Relaxed structures: I41/amd Sn(110) on Pm-3m MgPd(100)

9 cells of Sn(110) on 12 of MgPd(100), with [1-13] along [010]; the film is strained by +1.3% and −1.1% in the plane and +0.1% along its normal. The learned potential PET-MAD placed the film on the substrate, for up to three pairs of terminations. DFT then relaxed up to 6 Å on each side of the interface, with the rest of the substrate held and the rest of the film rigid, and the same atoms of each slab alone.

The interface (Mg48Pd48Sn54), relaxed in r2SCAN+rVV10:
150
Lattice="-6.2844 0 0 -3.1422 -18.8532 0 0 0 38.4" pbc="T T F"
Mg -6.287 -18.85 7.677
Mg -3.144 -18.85 7.677
Mg -6.287 -15.708 7.677
Mg -3.144 -15.708 7.677
Mg -6.287 -12.566 7.677
Mg -3.144 -12.566 7.677
Mg -6.287 -9.424 7.677
Mg -3.144 -9.424 7.677
Mg -6.287 -6.282 7.677
Mg -3.144 -6.282 7.677
Mg -6.286 -3.139 7.677
Mg -3.144 -3.139 7.677
Pd -7.854 -17.281 9.141
Pd -4.712 -17.281 9.141
Pd -7.854 -14.139 9.141
Pd -4.712 -14.139 9.141
Pd -7.854 -10.996 9.141
Pd -4.712 -10.996 9.141
Pd -4.712 -7.854 9.141
Pd -1.57 -7.854 9.141
Pd -4.712 -4.712 9.141
Pd -1.57 -4.712 9.141
Pd -4.712 -1.57 9.141
Pd -1.57 -1.57 9.141
Mg -6.283 -15.71 10.753
Mg -3.14 -15.71 10.753
Mg -6.283 -12.568 10.753
Mg -3.14 -12.568 10.753
Mg -6.283 -9.426 10.753
Mg -3.14 -9.426 10.753
Mg -6.283 -6.284 10.753
Mg -3.14 -6.284 10.753
Mg -6.283 -3.141 10.753
Mg -3.14 -3.141 10.753
Mg -6.283 0.001 10.753
Mg -3.14 0.001 10.753
Pd -7.854 -17.282 12.309
Pd -4.712 -17.282 12.309
Pd -7.854 -14.14 12.309
Pd -4.712 -14.14 12.309
Pd -7.854 -10.997 12.309
Pd -4.712 -10.997 12.309
Pd -4.712 -7.855 12.309
Pd -1.57 -7.855 12.309
Pd -4.712 -4.713 12.309
Pd -1.57 -4.713 12.309
Pd -4.712 -1.571 12.309
Pd -1.57 -1.571 12.309
Mg -6.288 -15.703 13.862
Mg -3.146 -15.699 13.855
Mg -6.282 -12.56 13.876
Mg -3.143 -12.558 13.883
Mg -6.283 -9.424 13.906
Mg -3.135 -9.429 13.905
Mg -6.279 -6.292 13.913
Mg -3.14 -6.285 13.917
Mg -6.287 -3.156 13.889
Mg -3.14 -3.162 13.895
Mg -3.146 -0.008 13.857
Mg -0.006 -0.01 13.866
Pd -7.873 -17.275 15.385
Pd -4.722 -17.274 15.393
Pd -7.86 -14.131 15.424
Pd -4.722 -14.139 15.433
Pd -4.72 -1.574 15.433
Pd -1.58 -1.568 15.439
Pd -7.842 -11.026 15.476
Pd -4.715 -11.018 15.47
Pd -4.702 -7.876 15.498
Pd -1.563 -7.866 15.501
Pd -4.719 -4.703 15.502
Pd -1.558 -4.709 15.5
Mg -6.319 -18.824 16.935
Mg -3.152 -18.831 17.011
Mg -6.32 -15.723 17.001
Mg -3.152 -15.707 16.951
Mg -6.282 -12.625 17.048
Mg -3.149 -12.607 17.055
Mg -6.272 -9.469 17.103
Mg -3.118 -9.492 17.055
Mg -6.258 -6.303 17.085
Mg -3.135 -6.271 17.074
Mg -6.293 -3.067 17.057
Mg -3.145 -3.122 17.061
Pd -7.896 -17.263 18.502
Pd -4.747 -17.271 18.469
Pd -4.734 -14.248 18.581
Pd -7.813 -11.107 18.626
Pd -4.636 -7.964 18.637
Pd -1.657 -1.42 18.582
Pd -7.893 -14.267 18.678
Pd -4.73 -11.08 18.704
Pd -1.568 -7.887 18.667
Pd -1.45 -4.676 18.717
Pd -4.817 -4.607 18.692
Pd -4.671 -1.426 18.652
Sn -3.153 -6.215 20.143
Sn -3.261 -15.954 20.236
Sn -3.165 -12.689 20.2
Sn -3.141 -3.065 20.195
Sn -6.291 -18.525 20.265
Sn -6.295 -12.776 20.321
Sn -2.997 -9.533 20.296
Sn -6.336 -2.733 20.313
Sn -6.208 -6.563 20.359
Sn -5.618 -15.153 22.177
Sn -7.108 -10.726 22.344
Sn -1.024 -0.403 22.346
Sn -8.068 -17.268 22.45
Sn -4.785 -8.818 22.532
Sn -6.081 -4.592 22.597
Sn -2.441 -6.673 22.868
Sn -3.636 -2.35 22.934
Sn -3.416 -13.096 23.011
Sn -4.032 -16.498 24.529
Sn -7.652 -14.506 24.451
Sn -3.021 -10.25 24.496
Sn -6.304 -18.517 24.587
Sn -5.702 -12.264 24.618
Sn -6.922 -8.158 24.637
Sn -1.948 -3.988 24.58
Sn -4.607 -6.053 24.685
Sn -6.003 -1.854 24.659
Sn -3.138 -18.488 26.654
Sn -6.979 -16.393 26.654
Sn -4.535 -14.299 26.654
Sn -2.091 -12.204 26.654
Sn -5.931 -10.109 26.654
Sn -3.487 -8.014 26.654
Sn -1.043 -5.919 26.654
Sn -4.884 -3.825 26.654
Sn -2.44 -1.73 26.654
Sn -5.066 -17.453 28.791
Sn -2.622 -15.358 28.791
Sn -6.463 -13.263 28.791
Sn -4.019 -11.168 28.791
Sn -1.575 -9.073 28.791
Sn -5.415 -6.979 28.791
Sn -2.971 -4.884 28.791
Sn -0.527 -2.789 28.791
Sn -4.368 -0.694 28.791
Sn -8.193 -17.446 30.778
Sn -5.749 -15.352 30.778
Sn -3.305 -13.257 30.778
Sn -7.145 -11.162 30.778
Sn -4.701 -9.067 30.778
Sn -2.257 -6.972 30.778
Sn -6.098 -4.878 30.778
Sn -3.654 -2.783 30.778
Sn -1.21 -0.688 30.778

The strained slab of I41/amd Sn(110) alone (Sn54), relaxed in r2SCAN+rVV10:
54
Lattice="-6.2844 0 0 -3.1422 -18.8532 0 0 0 24" pbc="T T F"
Sn -5.822 -17.581 6.85
Sn -3.379 -15.486 6.851
Sn -7.219 -13.391 6.851
Sn -4.775 -11.296 6.851
Sn -2.332 -9.201 6.852
Sn -6.17 -7.107 6.852
Sn -3.728 -5.011 6.851
Sn -1.283 -2.916 6.851
Sn -5.124 -0.822 6.851
Sn -8.298 -17.301 8.776
Sn -5.855 -15.207 8.776
Sn -3.411 -13.111 8.776
Sn -7.251 -11.017 8.776
Sn -4.807 -8.922 8.777
Sn -2.363 -6.826 8.776
Sn -6.204 -4.732 8.777
Sn -3.759 -2.637 8.776
Sn -1.316 -0.542 8.776
Sn -6.685 -18.662 10.961
Sn -4.24 -16.568 10.96
Sn -8.081 -14.473 10.96
Sn -5.637 -12.378 10.96
Sn -3.192 -10.283 10.961
Sn -7.033 -8.188 10.961
Sn -4.589 -6.094 10.96
Sn -2.146 -3.999 10.961
Sn -5.987 -1.904 10.961
Sn -3.097 -18.487 12.998
Sn -6.937 -16.392 12.998
Sn -4.493 -14.297 12.998
Sn -2.05 -12.203 12.998
Sn -5.89 -10.108 12.998
Sn -3.446 -8.013 12.998
Sn -1.002 -5.918 12.998
Sn -4.843 -3.823 12.998
Sn -2.399 -1.728 12.998
Sn -5.025 -17.451 15.136
Sn -2.581 -15.356 15.136
Sn -6.421 -13.262 15.136
Sn -3.978 -11.167 15.136
Sn -1.534 -9.072 15.136
Sn -5.374 -6.977 15.136
Sn -2.93 -4.882 15.136
Sn -0.486 -2.788 15.136
Sn -4.327 -0.693 15.136
Sn -8.152 -17.445 17.122
Sn -5.708 -15.35 17.122
Sn -3.264 -13.255 17.122
Sn -7.104 -11.161 17.122
Sn -4.66 -9.066 17.122
Sn -2.216 -6.971 17.122
Sn -6.057 -4.876 17.122
Sn -3.613 -2.781 17.122
Sn -1.169 -0.687 17.122

The interface (Mg48Pd48Sn54), relaxed in r2SCAN+rVV10:
150
Lattice="-6.2844 0 0 -3.1422 -18.8532 0 0 0 38.4" pbc="T T F"
Pd -7.857 -17.283 7.454
Pd -4.715 -17.283 7.454
Pd -7.857 -14.14 7.454
Pd -4.715 -14.14 7.454
Pd -7.857 -10.998 7.454
Pd -4.715 -10.998 7.454
Pd -4.715 -7.856 7.454
Pd -1.573 -7.856 7.454
Pd -4.715 -4.714 7.454
Pd -1.573 -4.714 7.454
Pd -4.715 -1.572 7.454
Pd -1.573 -1.572 7.454
Mg -6.285 -15.712 8.848
Mg -3.143 -15.712 8.848
Mg -6.285 -12.569 8.848
Mg -3.143 -12.569 8.848
Mg -6.285 -9.427 8.848
Mg -3.143 -9.427 8.848
Mg -6.285 -6.285 8.848
Mg -3.143 -6.285 8.848
Mg -6.285 -3.143 8.848
Mg -3.143 -3.143 8.848
Mg -3.143 -0.001 8.848
Mg -0.001 -0.001 8.848
Pd -7.855 -17.281 10.454
Pd -4.713 -17.281 10.454
Pd -7.855 -14.139 10.454
Pd -4.713 -14.139 10.454
Pd -7.855 -10.997 10.454
Pd -4.713 -10.997 10.454
Pd -4.713 -7.854 10.454
Pd -1.57 -7.854 10.454
Pd -4.713 -4.712 10.454
Pd -1.57 -4.712 10.454
Pd -4.713 -1.57 10.454
Pd -1.57 -1.57 10.454
Mg -6.286 -15.711 11.986
Mg -3.144 -15.711 11.986
Mg -6.286 -12.569 11.986
Mg -3.144 -12.569 11.986
Mg -6.286 -9.426 11.986
Mg -3.144 -9.426 11.986
Mg -6.286 -6.284 11.986
Mg -3.144 -6.284 11.986
Mg -6.286 -3.142 11.986
Mg -3.144 -3.142 11.986
Mg -3.144 0 11.986
Mg -0.001 0 11.986
Pd -7.857 -17.277 13.564
Pd -4.71 -17.282 13.568
Pd -7.855 -14.135 13.563
Pd -4.71 -14.136 13.561
Pd -7.858 -11.004 13.561
Pd -4.715 -11.005 13.56
Pd -4.714 -7.858 13.562
Pd -1.575 -7.854 13.567
Pd -4.717 -4.709 13.558
Pd -1.57 -4.714 13.563
Pd -4.712 -1.572 13.559
Pd -1.573 -1.567 13.563
Mg -6.281 -12.571 15.148
Mg -3.148 -9.441 15.143
Mg -6.276 -6.277 15.147
Mg -3.152 0 15.145
Mg -6.275 -15.703 15.155
Mg -3.138 -15.698 15.151
Mg -3.14 -12.572 15.182
Mg -6.291 -9.433 15.152
Mg -3.155 -6.281 15.155
Mg -6.288 -3.131 15.152
Mg -3.137 -3.148 15.15
Mg -6.275 -0.002 15.162
Pd -7.834 -17.255 16.74
Pd -4.725 -17.286 16.728
Pd -7.84 -11.005 16.743
Pd -4.747 -10.997 16.745
Pd -4.734 -7.883 16.738
Pd -1.575 -7.855 16.712
Pd -4.711 -4.676 16.744
Pd -1.556 -4.715 16.74
Pd -4.697 -1.598 16.745
Pd -1.599 -1.563 16.738
Pd -7.81 -14.141 16.753
Pd -4.718 -14.134 16.758
Mg -3.099 -15.693 18.233
Mg -3.193 -9.45 18.231
Mg -3.178 -18.821 18.278
Mg -6.263 -12.556 18.337
Mg -6.245 -6.257 18.273
Mg -3.118 -6.319 18.279
Mg -6.285 -3.107 18.329
Mg -3.19 -0.02 18.303
Mg -3.116 -12.57 18.37
Mg -6.368 -9.401 18.439
Mg -3.124 -3.173 18.39
Mg -6.208 -15.731 18.455
Sn -7.562 -13.742 20.72
Sn -4.823 -11.319 20.684
Sn -5.15 -1.235 20.685
Sn -4.015 -5.108 20.825
Sn -2.292 -9.476 20.921
Sn -6.276 -7.37 20.932
Sn -1.458 -3.104 20.901
Sn -6.146 -17.723 20.963
Sn -3.706 -15.681 21.007
Sn -8.902 -17.81 22.72
Sn -2.985 -7.223 22.736
Sn -4.034 -13.374 22.798
Sn -7.831 -11.529 22.822
Sn -6.836 -5.14 22.827
Sn -1.896 -0.908 22.81
Sn -6.473 -15.491 22.888
Sn -5.377 -9.366 22.884
Sn -4.389 -3.024 22.911
Sn -7.048 -18.827 24.902
Sn -4.596 -16.735 24.944
Sn -8.541 -14.638 24.944
Sn -5.987 -12.533 24.938
Sn -3.461 -10.436 24.937
Sn -7.412 -8.333 24.927
Sn -4.941 -6.248 24.914
Sn -6.4 -2.065 24.95
Sn -2.484 -4.153 24.963
Sn -3.896 -18.816 26.975
Sn -7.736 -16.721 26.975
Sn -5.293 -14.626 26.975
Sn -2.849 -12.531 26.975
Sn -6.689 -10.437 26.975
Sn -4.245 -8.342 26.975
Sn -1.801 -6.247 26.975
Sn -5.642 -4.152 26.975
Sn -3.198 -2.057 26.975
Sn -5.824 -17.78 29.113
Sn -3.38 -15.685 29.113
Sn -7.22 -13.59 29.113
Sn -4.777 -11.496 29.113
Sn -2.333 -9.401 29.113
Sn -6.173 -7.306 29.113
Sn -3.729 -5.211 29.113
Sn -1.285 -3.116 29.113
Sn -5.126 -1.022 29.113
Sn -8.951 -17.774 31.099
Sn -6.507 -15.679 31.099
Sn -4.063 -13.584 31.099
Sn -7.903 -11.489 31.099
Sn -5.459 -9.395 31.099
Sn -3.015 -7.3 31.099
Sn -6.856 -5.205 31.099
Sn -4.412 -3.11 31.099
Sn -1.968 -1.015 31.099
